Relaxed structures from a DFT study of these cases:
- tetrakis(dimethylamido)zirconium adsorbed on a full inhibitor layer of bis(dimethylamino)dimethylsilane (bound by SiMe2(NMe2)2 → SiC4H12N* + C2H6N*; 1.3 per nm²) on bare W(110)
- the reaction Zr(NMe2)4 → C8H23N4Zr* + H* (by C-H scission; Zr(NMe2)4 = tetrakis(dimethylamido)zirconium) at a full inhibitor layer of bis(dimethylamino)dimethylsilane (bound by SiMe2(NMe2)2 → SiC4H12N* + C2H6N*; 1.3 per nm²) on bare W(110)
- the reaction Zr(NMe2)4 → Zr(NMe2)3* + NMe2* (Zr(NMe2)4 = tetrakis(dimethylamido)zirconium) at a full inhibitor layer of bis(dimethylamino)dimethylsilane (bound by SiMe2(NMe2)2 → SiC4H12N* + C2H6N*; 1.3 per nm²) on bare W(110)
- the reaction [C4H12NSi]* + Zr(NMe2)4 → NMe2* + [C4H12NSi]Zr(NMe2)3* (Zr(NMe2)4 = tetrakis(dimethylamido)zirconium) at a full inhibitor layer of bis(dimethylamino)dimethylsilane (bound by SiMe2(NMe2)2 → SiC4H12N* + C2H6N*; 1.3 per nm²) on bare W(110)
- tetrakis(dimethylamido)zirconium adsorbed on a full inhibitor layer of bis(dimethylamino)dimethylsilane (bound by SiMe2(NMe2)2 → SiC4H12N* + C2H6N*; 1.3 per nm²), less one molecule per cell, on bare W(110)
- the reaction Zr(NMe2)4 → C8H23N4Zr* + H* (by C-H scission; Zr(NMe2)4 = tetrakis(dimethylamido)zirconium) at a full inhibitor layer of bis(dimethylamino)dimethylsilane (bound by SiMe2(NMe2)2 → SiC4H12N* + C2H6N*; 1.3 per nm²), less one molecule per cell, on bare W(110)

They can include metastable forms and reference structures, such as a clean host or a free molecule. Learned potentials proposed many of the starting structures, and made any amorphous part.

A slab (C20H60N8Si2W84Zr), relaxed in r2SCAN+rVV10 with the first 42 atoms held:
175
Lattice="12.9382 0 0 -5.9863 11.47 0 0 0 30" pbc="T T F"
W 3.862 0.273 6
W 11.586 0.819 6
W 6.373 1.365 6
W 1.159 1.912 6
W 8.883 2.458 6
W 3.669 3.004 6
W -1.545 3.55 6
W 6.179 4.096 6
W 0.965 4.643 6
W 8.69 5.189 6
W 3.476 5.735 6
W -1.738 6.281 6
W 5.986 6.827 6
W 0.772 7.374 6
W 8.497 7.92 6
W 3.283 8.466 6
W -1.931 9.012 6
W 5.793 9.558 6
W 0.579 10.104 6
W -4.635 10.651 6
W 3.09 11.197 6
W 0 0 8.235
W 7.724 0.546 8.235
W 2.51 1.092 8.235
W 10.235 1.639 8.235
W 5.021 2.185 8.235
W -0.193 2.731 8.235
W 7.531 3.277 8.235
W 2.317 3.823 8.235
W 10.042 4.37 8.235
W 4.828 4.916 8.235
W -0.386 5.462 8.235
W 7.338 6.008 8.235
W 2.124 6.554 8.235
W -3.09 7.101 8.235
W 4.635 7.647 8.235
W -0.579 8.193 8.235
W 7.145 8.739 8.235
W 1.931 9.285 8.235
W -3.283 9.832 8.235
W 4.441 10.378 8.235
W -0.772 10.924 8.235
W 3.87 0.271 10.446
W -1.543 3.55 10.45
W 11.574 0.796 10.473
W 6.38 1.379 10.495
W 1.151 1.931 10.463
W 8.875 2.444 10.479
W 3.668 2.994 10.479
W 6.184 4.099 10.491
W 0.972 4.644 10.476
W 8.689 5.197 10.486
W 3.471 5.717 10.479
W -1.728 6.297 10.474
W 5.989 6.835 10.463
W 0.788 7.383 10.46
W 8.484 7.908 10.478
W 3.3 8.479 10.469
W -1.932 9.003 10.471
W 5.79 9.555 10.472
W 0.573 10.107 10.471
W -4.64 10.649 10.463
W 3.076 11.189 10.49
W 2.504 1.094 12.633
W 10.235 1.635 12.591
W -0.2 2.698 12.597
W 10.098 4.384 12.581
W 4.791 4.919 12.59
W -0.359 5.458 12.585
W 2.111 6.581 12.611
W 4.647 7.635 12.598
W 7.16 8.709 12.629
W -3.312 9.862 12.591
W -0.794 10.934 12.579
W 6.954 11.461 12.61
W 7.724 0.579 12.733
W 5.004 2.203 12.693
W 7.491 3.305 12.707
W 7.421 6.012 12.715
W -3.046 7.098 12.728
W -0.6 8.226 12.718
W 1.91 9.277 12.656
W 2.293 3.836 12.802
W 4.463 10.375 12.792
N 7.628 4.649 14.463
N -1.834 7.726 14.472
H 9.775 4.344 14.693
H 7.643 1.375 14.805
H -1.075 5.784 14.842
H -2.783 9.633 14.792
Si 2.99 2.009 14.925
Si 2.533 10.324 14.889
H 5.573 2.386 15.033
H 5.585 4.695 14.967
H 0.257 2.69 15.074
N 2.155 3.657 15.088
N 4.38 10.449 15.063
C 8.864 4.655 15.249
H 10.487 1.088 15.262
H 4.58 8.353 15.338
C -2.271 8.826 15.344
C -1.249 6.728 15.379
C 7.823 0.518 15.5
H 0.233 4.427 15.458
C 6.555 4.827 15.451
H 11.991 0.214 15.564
C 0.785 3.499 15.601
H 3.8 4.896 15.558
H 6.07 9.287 15.551
C 10.905 0.182 15.71
C 4.717 2.141 15.686
H 9.07 5.643 15.672
H 2.221 5.652 15.745
C 4.99 9.285 15.735
H -0.302 7.089 15.798
H -1.413 9.3 15.842
C 2.781 4.72 15.886
H 6.591 5.833 15.885
H 6.857 0.306 15.96
H 1.096 0.766 16.069
H 4.923 1.154 16.105
H 8.796 3.917 16.064
H -2.969 8.464 16.11
C 2.16 0.92 16.245
H -1.924 6.497 16.216
H 2.343 8.163 16.184
H -3.347 11.411 16.197
H 8.489 0.942 16.257
H 6.636 4.088 16.26
C 2.001 9.19 16.319
H 0.909 9.176 16.353
H 4.732 2.87 16.501
H 0.795 3.246 16.671
H 7.84 7.789 16.668
H 10.688 0.175 16.788
H 4.803 9.324 16.817
H 2.774 4.461 16.955
H 2.308 1.326 17.254
H 2.367 9.569 17.281
H 0.186 5.591 17.564
H 8.354 6.418 17.662
C 7.951 7.432 17.706
H -4.815 10.127 17.678
H -1.981 10.739 17.782
H -0.218 10.903 17.791
H -2.098 4.575 17.92
H 6.938 7.37 18.136
C -1.104 10.771 18.432
C 0.072 6.102 18.531
H 0.597 7.058 18.463
N -4.128 8.287 18.486
C -4.675 9.619 18.644
C -2.062 5.068 18.906
N -1.317 6.308 18.862
H 4.803 0.205 19.058
H 9.84 5.245 19.22
N -1.008 9.569 19.223
H 7.289 9.604 19.159
H -4.002 10.252 19.24
H 0.584 5.478 19.283
Zr -2.329 8.001 19.436
H 1.086 9.641 19.523
H -1.628 4.349 19.618
C 0.147 9.588 20.096
H 0.191 8.679 20.707
H 0.13 10.445 20.786
N -2.715 7.72 21.451
H 8.349 8.668 21.453
H -0.926 6.68 21.806
C -3.891 8.192 22.147
C -1.792 7.066 22.352
H 8.509 7.37 22.645
H -2.262 6.214 22.867
H -3.639 8.93 22.926
H -1.421 7.749 23.133

A slab (C20H60N8Si2W84Zr), relaxed in r2SCAN+rVV10 with the first 42 atoms held:
175
Lattice="12.9382 0 0 -5.9863 11.47 0 0 0 30" pbc="T T F"
W 3.862 0.273 6
W 11.586 0.819 6
W 6.373 1.365 6
W 1.159 1.912 6
W 8.883 2.458 6
W 3.669 3.004 6
W -1.545 3.55 6
W 6.179 4.096 6
W 0.965 4.643 6
W 8.69 5.189 6
W 3.476 5.735 6
W -1.738 6.281 6
W 5.986 6.827 6
W 0.772 7.374 6
W 8.497 7.92 6
W 3.283 8.466 6
W -1.931 9.012 6
W 5.793 9.558 6
W 0.579 10.104 6
W -4.635 10.651 6
W 3.09 11.197 6
W 0 0 8.235
W 7.724 0.546 8.235
W 2.51 1.092 8.235
W 10.235 1.639 8.235
W 5.021 2.185 8.235
W -0.193 2.731 8.235
W 7.531 3.277 8.235
W 2.317 3.823 8.235
W 10.042 4.37 8.235
W 4.828 4.916 8.235
W -0.386 5.462 8.235
W 7.338 6.008 8.235
W 2.124 6.554 8.235
W -3.09 7.101 8.235
W 4.635 7.647 8.235
W -0.579 8.193 8.235
W 7.145 8.739 8.235
W 1.931 9.285 8.235
W -3.283 9.832 8.235
W 4.441 10.378 8.235
W -0.772 10.924 8.235
W 3.87 0.27 10.446
W -1.543 3.551 10.45
W 11.575 0.797 10.473
W 6.381 1.378 10.495
W 1.152 1.933 10.463
W 8.876 2.444 10.478
W 3.668 2.993 10.48
W 6.184 4.099 10.49
W 0.972 4.645 10.477
W 8.689 5.198 10.486
W 3.47 5.717 10.479
W -1.727 6.299 10.476
W 5.989 6.834 10.463
W 0.788 7.382 10.461
W 8.484 7.908 10.479
W 3.299 8.478 10.469
W -1.932 9.003 10.473
W 5.79 9.555 10.471
W 0.573 10.105 10.472
W -4.64 10.65 10.463
W 3.076 11.19 10.49
W 2.505 1.094 12.636
W 10.233 1.64 12.592
W -0.199 2.7 12.597
W 10.099 4.386 12.58
W 4.792 4.917 12.59
W -0.358 5.458 12.588
W 2.108 6.581 12.613
W 4.644 7.637 12.597
W 7.156 8.712 12.627
W -3.311 9.861 12.593
W -0.791 10.933 12.579
W -5.983 11.464 12.607
W 7.724 0.58 12.726
W 5.005 2.199 12.69
W 7.496 3.304 12.704
W 7.419 6.015 12.716
W -3.048 7.097 12.728
W -0.6 8.225 12.728
W 1.915 9.277 12.655
W 2.294 3.835 12.807
W 4.462 10.379 12.789
N 7.601 4.65 14.456
N -1.868 7.762 14.476
H 9.758 4.543 14.713
H -2.802 9.697 14.742
H 7.607 1.34 14.856
Si 2.984 1.995 14.935
H 5.549 4.565 14.91
H -1.095 5.838 14.913
Si 2.564 10.327 14.883
H 5.574 2.336 15.033
H 0.255 2.699 15.094
N 2.161 3.652 15.095
N 4.404 10.511 15.055
H 10.417 1.159 15.219
C 8.811 4.63 15.283
C -2.352 8.866 15.317
C 6.494 4.791 15.411
C -1.347 6.772 15.43
H 4.703 8.431 15.367
H 11.966 0.359 15.505
C 7.802 0.48 15.538
H 0.245 4.44 15.463
C 0.79 3.508 15.613
H 3.809 4.893 15.56
H 6.143 9.44 15.561
C 10.887 0.278 15.671
C 4.715 2.111 15.689
C 5.065 9.389 15.748
H 2.229 5.642 15.765
H 6.446 5.811 15.804
C 2.793 4.711 15.894
H 8.914 5.551 15.87
H -0.452 7.153 15.939
H -1.525 9.323 15.88
H 6.838 0.225 15.981
H 8.792 3.766 15.962
H -3.112 8.512 16.027
H 1.11 0.728 16.098
H 4.908 1.121 16.111
H 2.491 8.13 16.119
H 6.602 4.088 16.249
H -2.1 6.526 16.191
H 0.984 9.031 16.247
C 2.167 0.921 16.275
H 8.447 0.901 16.315
C 2.073 9.126 16.267
H -3.306 11.426 16.269
H 4.746 2.841 16.502
H 7.507 7.717 16.529
H 0.802 3.265 16.684
H 10.688 0.282 16.753
H 4.88 9.44 16.829
H 2.797 4.443 16.961
H 2.292 1.364 17.272
H -1.648 4.28 17.339
H 2.372 9.506 17.252
H -4.917 10.067 17.52
H 7.768 6.349 17.622
C 7.514 7.41 17.589
H -0.222 10.231 17.764
H -0.572 5.562 17.907
H 6.484 7.521 17.965
C -1.355 4.869 18.224
H -1.905 10.553 18.203
H 9.015 4.068 18.434
N 8.453 8.172 18.37
C -4.867 9.562 18.496
C -0.963 10.139 18.571
H 0.841 8.061 18.69
N -2.478 5.578 18.786
H -0.911 4.163 18.945
N -1.141 8.768 18.986
H 7.088 9.67 18.978
H -4.143 10.113 19.109
C 9.435 4.668 19.256
Zr -2.768 7.562 19.306
H -0.614 10.773 19.4
C 0.081 8.162 19.477
H 8.602 5.216 19.714
H -0.116 7.149 19.861
H 9.818 3.968 20.014
H 0.527 8.736 20.304
H 7.676 7.194 21.05
N -3.234 7.66 21.323
C 8.392 7.371 21.857
H -1.306 8.195 21.964
C -2.295 7.979 22.375
H 8.396 6.481 22.507
H 8.007 8.207 22.461
H -2.611 8.863 22.952
H -2.185 7.15 23.093

A slab (C20H60N8Si2W84Zr), relaxed in r2SCAN+rVV10 with the first 42 atoms held:
175
Lattice="12.9382 0 0 -5.9863 11.47 0 0 0 30" pbc="T T F"
W 3.862 0.273 6
W 11.586 0.819 6
W 6.373 1.365 6
W 1.159 1.912 6
W 8.883 2.458 6
W 3.669 3.004 6
W -1.545 3.55 6
W 6.179 4.096 6
W 0.965 4.643 6
W 8.69 5.189 6
W 3.476 5.735 6
W -1.738 6.281 6
W 5.986 6.827 6
W 0.772 7.374 6
W 8.497 7.92 6
W 3.283 8.466 6
W -1.931 9.012 6
W 5.793 9.558 6
W 0.579 10.104 6
W -4.635 10.651 6
W 3.09 11.197 6
W 0 0 8.235
W 7.724 0.546 8.235
W 2.51 1.092 8.235
W 10.235 1.639 8.235
W 5.021 2.185 8.235
W -0.193 2.731 8.235
W 7.531 3.277 8.235
W 2.317 3.823 8.235
W 10.042 4.37 8.235
W 4.828 4.916 8.235
W -0.386 5.462 8.235
W 7.338 6.008 8.235
W 2.124 6.554 8.235
W -3.09 7.101 8.235
W 4.635 7.647 8.235
W -0.579 8.193 8.235
W 7.145 8.739 8.235
W 1.931 9.285 8.235
W -3.283 9.832 8.235
W 4.441 10.378 8.235
W -0.772 10.924 8.235
W 3.873 0.259 10.441
W 6.358 1.392 10.448
W -1.544 3.548 10.446
W 11.581 0.799 10.463
W 1.154 1.931 10.458
W 8.87 2.448 10.47
W 3.659 2.997 10.468
W 6.186 4.103 10.49
W 0.974 4.646 10.467
W 8.692 5.197 10.48
W 3.48 5.734 10.497
W -1.727 6.298 10.466
W 5.986 6.832 10.474
W 0.793 7.387 10.472
W 8.482 7.906 10.48
W 3.289 8.489 10.501
W -1.931 9.002 10.47
W 5.781 9.531 10.503
W 0.585 10.103 10.491
W -4.643 10.648 10.464
W 3.095 11.185 10.491
W 0.011 0.011 12.614
W 2.508 1.087 12.635
W 10.229 1.667 12.603
W 5.023 2.195 12.641
W -0.185 2.705 12.576
W 10.1 4.392 12.569
W 4.766 4.875 12.599
W -0.361 5.455 12.58
W 2.097 6.536 12.606
W 7.162 8.742 12.634
W -3.303 9.864 12.599
W -0.804 10.936 12.592
W 7.695 0.588 12.655
W 7.522 3.277 12.722
W 7.453 5.978 12.716
W -3.041 7.102 12.715
W -0.633 8.228 12.707
W 1.858 9.281 12.72
W 2.3 3.814 12.82
W 4.449 10.452 12.775
W 4.661 7.622 12.865
H 5.768 6.171 13.58
H 3.554 9.02 13.645
N 7.715 4.556 14.492
N -1.859 7.74 14.498
H 9.886 4.717 14.65
H 9.985 1.848 14.694
H -2.799 9.658 14.794
H -1.042 5.83 14.886
H 1.624 8.564 14.854
Si 2.271 11.166 14.945
Si 2.858 1.877 14.976
C 4.548 7.406 14.979
H 11.632 1.209 15.14
H 0.167 2.803 15.061
N 2.137 3.588 15.098
H 5.697 4.386 15.076
N 4.141 11.199 15.056
H 5.416 2.085 15.177
H 7.352 6.836 15.176
C 10.558 1.104 15.305
C 8.963 4.577 15.252
H 6.977 8.564 15.263
C -1.285 6.755 15.422
H 3.533 7.386 15.395
C -2.373 8.811 15.358
C 6.688 4.366 15.527
H 0.297 4.527 15.47
C 0.759 3.55 15.606
H 3.883 4.669 15.6
C 1.73 9.428 15.555
C 4.548 1.883 15.816
H 9.085 3.656 15.836
H 2.364 5.55 15.802
C 6.831 7.594 15.775
C 2.848 4.572 15.914
H 8.98 5.432 15.947
H -0.372 7.143 15.895
H 0.836 0.741 16.031
H 6.818 3.399 16.021
N 5.424 7.329 15.99
H -3.159 8.428 16.024
H -1.573 9.248 15.976
H 0.724 9.574 15.959
H 5.862 10.423 15.971
H 4.43 9.386 16.054
C 4.776 10.408 16.11
H 4.677 0.854 16.166
H -1.998 6.487 16.217
C 1.891 0.872 16.273
H 10.32 1.415 16.334
H 6.754 5.143 16.298
H -3.643 11.347 16.296
H 7.966 1.73 16.434
H 2.381 9.067 16.358
C 7.786 0.658 16.525
H 6.726 0.523 16.739
H 4.61 2.546 16.685
H 0.741 3.28 16.671
H 7.365 7.641 16.745
H 2.812 4.273 16.971
H 4.547 10.821 17.104
H 1.98 1.301 17.28
H 7.669 9.876 17.292
H 8.354 0.282 17.386
H 1.478 7.336 17.926
H 2.669 6.051 18.131
Zr 5.307 7.596 18.109
H 5.896 3.816 18.32
C 7.491 10.008 18.359
H 4.366 4.675 18.527
H -5.753 11.053 18.509
C 2.3 6.982 18.567
H 8.005 4.997 18.747
N 3.359 7.964 18.664
H 2.051 9.622 18.685
N 6.491 9.087 18.835
C 5.381 4.58 18.921
N 6.076 5.847 18.878
H -4.487 9.872 18.88
H 7.955 6.674 19.325
C 2.879 9.192 19.266
H 3.674 9.94 19.312
C 7.436 5.713 19.36
H 1.876 6.742 19.553
H 5.302 4.193 19.948
H 2.508 9.024 20.289
C 6.267 9.196 20.265
H 7.467 5.349 20.398
H 5.506 8.476 20.601
H 5.91 10.196 20.551
H 7.182 8.987 20.838

A slab (C20H60N8Si2W84Zr), relaxed in r2SCAN+rVV10 with the first 42 atoms held:
175
Lattice="12.9382 0 0 -5.9863 11.47 0 0 0 30" pbc="T T F"
W 3.862 0.273 6
W 11.586 0.819 6
W 6.373 1.365 6
W 1.159 1.912 6
W 8.883 2.458 6
W 3.669 3.004 6
W -1.545 3.55 6
W 6.179 4.096 6
W 0.965 4.643 6
W 8.69 5.189 6
W 3.476 5.735 6
W -1.738 6.281 6
W 5.986 6.827 6
W 0.772 7.374 6
W 8.497 7.92 6
W 3.283 8.466 6
W -1.931 9.012 6
W 5.793 9.558 6
W 0.579 10.104 6
W -4.635 10.651 6
W 3.09 11.197 6
W 0 0 8.235
W 7.724 0.546 8.235
W 2.51 1.092 8.235
W 10.235 1.639 8.235
W 5.021 2.185 8.235
W -0.193 2.731 8.235
W 7.531 3.277 8.235
W 2.317 3.823 8.235
W 10.042 4.37 8.235
W 4.828 4.916 8.235
W -0.386 5.462 8.235
W 7.338 6.008 8.235
W 2.124 6.554 8.235
W -3.09 7.101 8.235
W 4.635 7.647 8.235
W -0.579 8.193 8.235
W 7.145 8.739 8.235
W 1.931 9.285 8.235
W -3.283 9.832 8.235
W 4.441 10.378 8.235
W -0.772 10.924 8.235
W 3.864 0.273 10.449
W 11.569 0.795 10.483
W 6.377 1.367 10.472
W 1.158 1.93 10.47
W 8.889 2.456 10.491
W 3.668 2.995 10.493
W -1.553 3.542 10.468
W 6.177 4.095 10.476
W 0.969 4.644 10.461
W 8.696 5.21 10.476
W 3.475 5.719 10.476
W -1.737 6.287 10.489
W 5.992 6.831 10.464
W 0.785 7.381 10.464
W 8.493 7.918 10.474
W 3.303 8.479 10.462
W -1.937 8.997 10.476
W 5.787 9.567 10.476
W 0.563 10.095 10.454
W -4.637 10.655 10.47
W 3.083 11.198 10.501
W -0.157 2.716 12.573
W 7.511 3.277 12.597
W 4.852 4.932 12.622
W -0.347 5.434 12.587
W 7.382 6.027 12.626
W 2.116 6.575 12.593
W 4.638 7.644 12.584
W 7.157 8.737 12.615
W -3.309 9.873 12.596
W -0.782 10.918 12.569
W 6.94 11.469 12.612
W 7.722 0.542 12.659
W 2.507 1.116 12.673
W 10.184 1.66 12.728
W 5.039 2.17 12.672
W 10.098 4.374 12.703
W -3.066 7.061 12.741
W -0.602 8.216 12.73
W 1.904 9.271 12.662
W 2.347 3.839 12.8
W 4.446 10.392 12.823
N 10.098 3.079 14.474
N -1.855 7.728 14.468
H 7.965 3.144 14.781
H -2.757 9.672 14.764
Si 3.09 2.154 14.934
H -0.76 2.955 14.857
H 4.816 4.516 14.909
H -0.98 5.832 14.863
H 5.703 2.196 15.03
N 2.75 3.986 15.036
Si 2.529 9.901 15.022
N 4.377 10.172 15.089
H 7.614 0.827 15.239
H 4.78 8.084 15.152
C 8.919 3.216 15.337
H 3.683 5.862 15.251
C -2.325 8.825 15.327
C 11.239 3.141 15.393
C 3.892 4.807 15.446
C -1.351 6.714 15.403
H 6.184 9.132 15.424
H 10.242 0.748 15.495
C 5.112 9.016 15.625
H 11.868 0.064 15.654
C 4.83 1.963 15.666
H 0.751 3.784 15.684
H 1.373 5.437 15.685
H 8.927 4.186 15.849
C 4.817 11.353 15.839
H 4.931 0.912 15.943
H -1.624 4.118 15.884
C 1.623 4.392 15.892
H -1.492 9.259 15.901
C 1.731 11.398 15.86
H -0.523 7.12 15.997
H -3.094 8.467 16.02
H 0.961 1.481 16.098
H 8.874 2.419 16.09
H -2.14 6.369 16.087
H 7.852 6.446 16.06
H 2.601 7.603 16.115
H 0.716 11.084 16.117
H 11.157 2.379 16.177
H 2.246 0.301 16.318
C 2.029 1.373 16.296
H 1.117 8.489 16.448
C 2.203 8.588 16.358
H 4.109 4.677 16.514
H 4.938 2.574 16.568
H 6.727 4.285 16.581
H 4.953 8.923 16.708
H 8.222 0.223 16.787
H 4.658 11.214 16.919
H 1.89 4.289 16.952
C 7.73 6.653 17.139
H 2.259 1.791 17.283
H 6.752 7.144 17.264
H 2.591 8.899 17.335
H 8.499 7.379 17.425
C 6.776 4.52 17.655
H -0.183 5.645 17.717
H 5.789 4.92 17.939
N 7.832 5.46 17.951
H 10.026 3.08 18.053
H -1.267 7.884 18.077
H 6.925 3.583 18.199
H -0.794 4.255 18.627
H 9.137 1.68 18.655
C -0.626 5.335 18.676
C 9.855 2.463 18.949
N -1.856 6.04 18.953
C -1.642 7.472 19.026
H 10.811 1.968 19.182
H -2.575 7.993 19.267
Zr 9.23 5.24 19.45
H 0.137 5.517 19.45
H -0.909 7.735 19.805
N 9.367 3.279 20.037
H 6.634 7.007 20.164
N 8.458 6.381 20.967
H 8.332 1.754 21.069
C 7.243 7.153 21.058
C 9.098 2.525 21.236
H 7.45 8.229 21.161
H 9.998 2.012 21.605
H 6.64 6.857 21.93
H 8.739 3.189 22.024
H -2.692 5.988 22.006
C 9.318 6.563 22.117
H -3.335 7.618 22.256
H 8.836 6.227 23.047

A slab (C14H42N6SiW84Zr), relaxed in r2SCAN+rVV10 with the first 42 atoms held:
148
Lattice="12.9382 0 0 -5.9863 11.47 0 0 0 25" pbc="T T F"
W 3.862 0.273 6
W 11.586 0.819 6
W 6.373 1.365 6
W 1.159 1.912 6
W 8.883 2.458 6
W 3.669 3.004 6
W -1.545 3.55 6
W 6.179 4.096 6
W 0.965 4.643 6
W 8.69 5.189 6
W 3.476 5.735 6
W -1.738 6.281 6
W 5.986 6.827 6
W 0.772 7.374 6
W 8.497 7.92 6
W 3.283 8.466 6
W -1.931 9.012 6
W 5.793 9.558 6
W 0.579 10.104 6
W -4.635 10.651 6
W 3.09 11.197 6
W 0 0 8.235
W 7.724 0.546 8.235
W 2.51 1.092 8.235
W 10.235 1.639 8.235
W 5.021 2.185 8.235
W -0.193 2.731 8.235
W 7.531 3.277 8.235
W 2.317 3.823 8.235
W 10.042 4.37 8.235
W 4.828 4.916 8.235
W -0.386 5.462 8.235
W 7.338 6.008 8.235
W 2.124 6.554 8.235
W -3.09 7.101 8.235
W 4.635 7.647 8.235
W -0.579 8.193 8.235
W 7.145 8.739 8.235
W 1.931 9.285 8.235
W -3.283 9.832 8.235
W 4.441 10.378 8.235
W -0.772 10.924 8.235
W 3.855 0.274 10.47
W 11.596 0.823 10.509
W 6.388 1.368 10.474
W 1.157 1.912 10.466
W 8.883 2.438 10.47
W 3.66 2.979 10.469
W -1.539 3.549 10.476
W 6.184 4.102 10.475
W 0.95 4.625 10.48
W 8.679 5.184 10.474
W 3.475 5.731 10.455
W -1.739 6.285 10.456
W 5.989 6.834 10.471
W 0.775 7.368 10.455
W 8.486 7.917 10.473
W 3.302 8.473 10.468
W -1.934 9.014 10.461
W 5.79 9.568 10.476
W 0.573 10.117 10.456
W -4.628 10.672 10.491
W 3.091 11.194 10.495
W 0 0.018 12.639
W 10.241 1.646 12.617
W 5.018 2.192 12.596
W 2.337 3.795 12.62
W 10.05 4.372 12.565
W 4.787 4.909 12.591
W -0.375 5.5 12.614
W 2.122 6.558 12.618
W -3.093 7.092 12.612
W 4.634 7.639 12.604
W -0.59 8.198 12.62
W 7.155 8.725 12.624
W 1.875 9.27 12.608
W -3.284 9.801 12.622
W -0.763 10.911 12.579
W 7.73 0.566 12.737
W 7.496 3.304 12.694
W 7.372 6.007 12.715
W 2.539 1.086 12.829
W -0.186 2.753 12.843
W 4.465 10.38 12.798
N 7.41 4.651 14.457
H 7.698 1.375 14.745
H 5.288 4.535 14.819
H 9.508 4.746 14.796
H 0.246 5.349 14.838
H 3.94 7.866 14.846
Si 2.306 10.211 14.884
N -0.302 3.298 15.006
H -2.956 10.147 15.013
N 2.818 0.787 15.05
N 4.132 9.972 15.074
H 4.862 0.235 15.171
H 10.643 2.615 15.244
H -1.474 5.061 15.229
H 4.57 1.981 15.28
H -4.617 10.73 15.292
C 6.251 4.589 15.353
C -0.455 4.698 15.398
C 8.566 4.704 15.359
H 2.255 5.87 15.391
H 5.561 8.447 15.372
C 7.858 0.52 15.458
C 4.482 8.601 15.47
C -3.571 10.932 15.514
C 4.174 0.998 15.571
Zr 1.741 2.654 15.553
H 11.923 1.472 15.682
C -1.303 2.514 15.722
H 10.496 0.403 15.84
H 5.886 10.766 15.895
H 6.917 0.441 16.007
H 6.295 3.684 15.976
H 8.592 3.818 16.009
H 6.225 5.47 16.009
H 8.546 5.608 15.982
C 4.804 10.85 16.025
H 8.622 0.908 16.135
H 3.811 6.015 16.2
H 1.666 8.151 16.19
C 2.804 5.583 16.293
C 1.526 9.225 16.307
H 0.449 9.417 16.296
N 2.864 4.15 16.44
H -0.218 4.855 16.463
H 4.182 8.401 16.509
H -3.382 10.816 16.591
H 4.186 0.92 16.669
H -1.381 2.827 16.771
H 4.549 10.581 17.06
H -5.421 11.424 17.089
H 2.323 6.059 17.166
H 1.923 9.538 17.28
N 1.072 1.971 17.448
H 4.752 4.103 17.407
C 3.707 3.814 17.576
H 3.674 2.745 17.792
C 0.481 0.717 17.857
H 12.347 0.833 18.094
H 1.202 3.92 18.264
C 0.851 2.923 18.526
H 3.375 4.339 18.483
H 0.96 0.327 18.77
H -0.221 2.998 18.773
H 1.36 2.609 19.45
